Relaxed surfaces of Cu2CdSnTe3S (Cm)

Miller indices refer to the conventional cell with roughly a = 8.7 Å, b = 8.7 Å, c = 7.4 Å, beta = 125.1°. A slab's termination, or an adsorbate's site, needn't be the most stable one. Unless it was free, the lattice is the bulk crystal's, which may come from another functional.

A (001) slab (3 Cd, 6 Cu, 3 S, 3 Sn and 9 Te atoms), relaxed in r2SCAN+rVV10 with the first 14 atoms held:
24
Lattice="6.0506 0 0 -0.0178 6.0505 0 0 0 32.2758" pbc="T T F"
S 3.065 3.074 11.935
Te 5.999 6.017 12.038
Cu 4.426 1.72 13.155
Cu 1.707 4.431 13.155
Te 3.074 0.048 14.569
Te 0.039 3.074 14.569
Sn 1.457 1.462 16.321
Cd 4.664 4.678 16.384
S 0.094 0.094 17.9
Te 3.028 3.036 18.004
Cu 4.786 1.451 19.121
Cu 1.437 4.79 19.121
Te 3.118 0.094 20.534
Te 0.084 3.119 20.534
Te 3.136 0.076 8.574
Te 5.74 2.766 8.583
Cu 1.391 4.457 8.585
Cd 1.582 1.622 10.381
Sn 4.432 4.451 10.363
Sn 4.513 4.525 22.288
Cd 1.613 1.616 22.388
S 3.246 3.047 23.794
Cu 1.677 4.474 23.956
Te 5.97 0.066 24.095

A (010) slab (3 Cd, 6 Cu, 3 S, 3 Sn and 9 Te atoms), relaxed in r2SCAN+rVV10:
24
Lattice="7.3003 0 0 -2.3749 6.9816 0 0 0 27.2344" pbc="T T F"
Te 2.474 0.752 6.925
Cu 0.445 0.547 8.219
Te 1.729 4.141 9.16
Sn 1.279 6.893 9.197
S 6.05 0.733 9.505
Cd -0.756 3.187 9.787
Cu 7.257 0.007 11.289
Te 2.356 0.87 11.463
Te 4.724 4.429 11.462
Cu 2.283 3.468 11.598
Te 6.363 0.752 13.617
Sn -1.037 3.543 13.617
S 1.404 4.113 13.617
Cd 1.362 6.685 13.617
Cu 2.283 3.468 15.636
Te 2.356 0.87 15.771
Te 4.724 4.429 15.773
Cu 7.257 0.007 15.946
Cd -0.756 3.187 17.447
S 6.05 0.733 17.73
Sn 1.279 6.893 18.037
Te 1.729 4.141 18.074
Cu 0.445 0.547 19.016
Te 2.474 0.752 20.309

A (001) slab (6 Cd, 12 Cu, 6 S, 6 Sn and 18 Te atoms), relaxed in r2SCAN+rVV10 with the first 24 atoms held:
48
Lattice="6.0506 0 0 0.0357 12.1011 0 0 0 30.8619" pbc="T T F"
Cu 1.365 1.351 11.741
Cu 4.714 4.689 11.741
Cu 1.383 7.401 11.741
Cu 4.732 10.74 11.741
Te 0.012 3.022 13.155
Te 3.046 6.047 13.155
Te 0.03 9.072 13.155
Te 3.064 12.098 13.155
Sn 4.447 1.609 14.907
Sn 4.464 7.659 14.907
Cd 1.62 4.443 14.97
Cd 1.638 10.494 14.97
S 3.083 2.976 16.486
S 3.101 9.027 16.486
Te 6.017 0.034 16.59
Te 6.035 6.084 16.59
Cu 1.725 1.619 17.707
Cu 4.444 4.331 17.707
Cu 1.742 7.67 17.707
Cu 4.462 10.381 17.707
Te 0.057 2.977 19.121
Te 3.092 6.002 19.121
Te 0.075 9.027 19.121
Te 3.109 12.053 19.121
Te 3.2 11.896 7.148
Te 5.552 3.547 7.19
Te 0.474 8.616 7.248
Te 2.488 6.618 7.26
Cd 4.588 1.487 8.86
Sn 1.237 4.639 8.942
Sn 1.592 10.709 8.962
Cd 4.586 7.524 9.057
S 0.068 12.068 10.441
Te 2.925 3.122 10.593
S 6.048 6.063 10.554
Te 3.021 9.128 10.726
Cd 4.068 2.023 20.814
Sn 1.217 10.849 20.873
Sn 0.953 5.154 20.991
Cd 4.336 7.835 20.951
Cu 0.7 2.053 21.499
Cu 3.964 11.216 21.476
Cu 3.738 5.258 21.786
S 5.772 0.134 22.278
Cu 0.72 7.663 22.512
Te 2.562 3.212 22.786
Te 2.63 9.306 22.751
S 5.003 6.566 23.112

A (021) slab (3 Cd, 6 Cu, 3 S, 3 Sn and 9 Te atoms), relaxed in r2SCAN+rVV10 with the first 8 atoms held:
24
Lattice="7.3449 0 0 -0.0741 8.5438 0 0 0 22.6088" pbc="T T F"
Cu 1.338 4.276 10.67
Cu 1.116 0.002 11.031
Cd 5.1 2.047 10.994
Sn 5.01 6.587 10.957
Te 2.376 2.152 11.675
Te 2.338 6.424 11.675
Te 6.396 4.376 11.939
S 6.276 8.529 11.879
Sn 0.397 2.388 6.828
Cu 3.943 0.15 8.065
Te 5.165 2.293 8.141
Cd 0.345 6.303 8.142
Te 4.911 6.435 8.101
Cu 3.632 4.267 8.158
Te 1.489 0.241 8.443
S 1.467 4.132 8.415
Cu 6.165 8.532 14.181
Sn 2.513 2.258 14.47
Cu 5.93 4.273 14.5
Cd 2.411 6.334 14.576
S 3.764 4.23 15.179
Te 7.183 2.141 15.283
Te 7.066 6.42 15.326
Te 3.949 0.075 15.435

A (100) slab (3 Cd, 6 Cu, 3 S, 3 Sn and 9 Te atoms), relaxed in r2SCAN+rVV10 with the first 8 atoms held:
24
Lattice="7.3003 0 0 0 8.5694 0 0 0 22.5129" pbc="T T F"
Te 7.217 2.142 10.681
Te 7.217 6.427 10.681
Te 3.985 0 10.872
S 3.833 4.285 10.908
Cu 4.829 2.364 11.613
Sn 1.43 4.285 11.576
Cu 4.829 6.205 11.613
Cd 1.325 0 11.832
Te 2.467 2.125 7.101
Te 2.467 6.444 7.101
Te 6.489 4.285 7.378
S 6.351 0 7.519
Sn 3.942 0 8.07
Cu 0.043 1.963 8.082
Cu 0.043 6.607 8.082
Cd 3.85 4.285 8.277
Te 4.746 1.914 14.189
Te 4.746 6.656 14.189
S 1.163 0 14.395
Te 1.439 4.285 14.425
Cu 2.269 1.888 14.51
Cd 5.978 4.285 14.464
Cu 2.269 6.682 14.51
Sn 6.272 0 15.728
